Relaxed surfaces of Sc3Cu5 (P4/mmm)

Miller indices refer to the conventional cell with roughly a = 3.2 Å, c = 11.5 Å. A slab's termination, or an adsorbate's site, needn't be the most stable one. Unless it was free, the lattice is the bulk crystal's, which may come from another functional.

A (110) slab (25 Cu and 15 Sc atoms), relaxed in r2SCAN:
40
Lattice="4.6068 0 0 0 11.5988 0 0 0 24.1135" pbc="T T F"
Sc 2.303 0 7.296
Sc 0 4.134 7.38
Sc 0 7.465 7.38
Cu 0 1.431 7.594
Cu 2.303 2.686 7.597
Cu 2.303 8.913 7.597
Cu 0 10.168 7.594
Cu 2.303 5.799 7.68
Cu 0 5.799 9.544
Cu 2.303 1.408 9.723
Cu 0 2.745 9.746
Cu 0 8.854 9.746
Cu 2.303 10.191 9.723
Sc 0 0 9.788
Sc 2.303 4.194 9.764
Sc 2.303 7.405 9.764
Sc 2.303 0 12.057
Cu 0 1.523 12.057
Cu 2.303 2.686 12.057
Sc 0 4.233 12.057
Cu 2.303 5.799 12.057
Sc 0 7.365 12.057
Cu 2.303 8.913 12.057
Cu 0 10.076 12.057
Sc 0 0 14.326
Sc 2.303 4.194 14.35
Sc 2.303 7.405 14.35
Cu 2.303 1.408 14.391
Cu 0 2.745 14.367
Cu 0 8.854 14.367
Cu 2.303 10.191 14.391
Cu 0 5.799 14.569
Cu 2.303 5.799 16.434
Cu 0 1.431 16.519
Cu 2.303 2.686 16.516
Cu 2.303 8.913 16.516
Cu 0 10.168 16.519
Sc 0 4.134 16.733
Sc 0 7.465 16.733
Sc 2.303 0 16.817

A (001) slab (5 Cu and 3 Sc atoms), relaxed in r2SCAN with the first 4 atoms held:
8
Lattice="3.2575 0 0 0 3.2575 0 0 0 24.9075" pbc="T T F"
Cu 1.629 1.629 10.172
Sc 0 0 11.658
Cu 1.629 1.629 13.144
Cu 0 0 14.361
Sc 1.629 1.629 7.536
Cu 0 0 8.92
Sc 1.629 1.629 15.857
Cu 0 0 17.284

A (111) slab (25 Cu and 15 Sc atoms), relaxed in r2SCAN with the first 15 atoms held:
40
Lattice="4.6068 0 0 2.3034 11.8253 0 0 0 25.9592" pbc="T T F"
Cu 2.303 4.342 11.128
Sc 4.607 5.903 11.438
Cu 2.303 7.379 11.731
Cu 4.607 8.573 11.969
Sc 2.303 10.031 12.258
Cu 4.607 11.488 12.547
Cu 4.607 0.857 12.784
Sc 2.303 2.333 13.078
Cu 4.607 3.894 13.388
Sc 2.303 5.454 13.698
Cu 4.607 6.931 13.991
Cu 2.303 8.125 14.228
Sc 4.607 9.582 14.517
Cu 2.303 11.039 14.807
Cu 2.303 0.408 15.044
Sc 2.303 10.965 7.699
Cu 4.607 9.439 7.822
Cu 2.303 0.51 8.152
Cu 4.607 1.717 8.396
Sc 2.303 3.19 8.527
Cu 4.607 4.76 9.076
Sc 2.303 6.433 9.138
Cu 4.607 7.785 9.569
Cu 2.303 9.075 9.623
Sc 4.607 10.496 10.049
Cu 4.607 0.074 10.271
Cu 2.303 1.353 10.543
Sc 4.607 2.781 10.835
Sc 4.607 1.868 15.339
Cu 2.303 3.34 15.836
Sc 4.607 4.99 15.923
Cu 2.303 6.476 16.314
Cu 4.607 7.769 16.394
Sc 2.303 9.093 16.899
Cu 4.607 10.56 16.94
Cu 2.303 11.776 17.178
Sc 2.303 1.346 17.666
Cu 4.607 3.028 17.7
Cu 4.607 6.134 18.117
Sc 2.303 4.591 18.206

A (104) slab (25 Cu and 15 Sc atoms), relaxed in r2SCAN:
40
Lattice="3.2575 0 0 0 17.4444 0 0 0 23.8573" pbc="T T F"
Cu 0 1.568 7.532
Sc 1.629 3.963 7.543
Sc 0 14.899 7.528
Sc 1.629 8.461 7.678
Cu 1.629 12.572 7.655
Cu 1.629 17.114 7.724
Cu 0 10.673 7.844
Cu 0 6.201 7.919
Cu 0 16.774 9.566
Sc 1.629 1.614 9.659
Cu 1.629 10.317 9.732
Cu 1.629 14.787 9.708
Cu 0 3.94 9.802
Sc 0 12.562 9.753
Cu 0 8.332 9.856
Sc 1.629 6.12 9.981
Cu 0 14.403 11.691
Sc 1.629 16.604 11.776
Cu 0 1.423 11.929
Cu 1.629 7.965 11.915
Sc 0 10.145 11.929
Cu 1.629 12.325 11.942
Sc 1.629 3.686 12.082
Cu 0 5.887 12.167
Sc 1.629 14.17 13.876
Cu 0 11.958 14.001
Cu 1.629 5.503 14.149
Sc 0 7.728 14.105
Cu 1.629 9.973 14.126
Cu 0 16.35 14.055
Sc 1.629 1.232 14.198
Cu 0 3.516 14.291
Cu 0 14.09 15.938
Cu 0 9.618 16.014
Cu 1.629 3.176 16.133
Cu 1.629 7.719 16.202
Sc 1.629 11.83 16.18
Cu 0 1.278 16.325
Sc 0 5.392 16.33
Sc 1.629 16.327 16.314
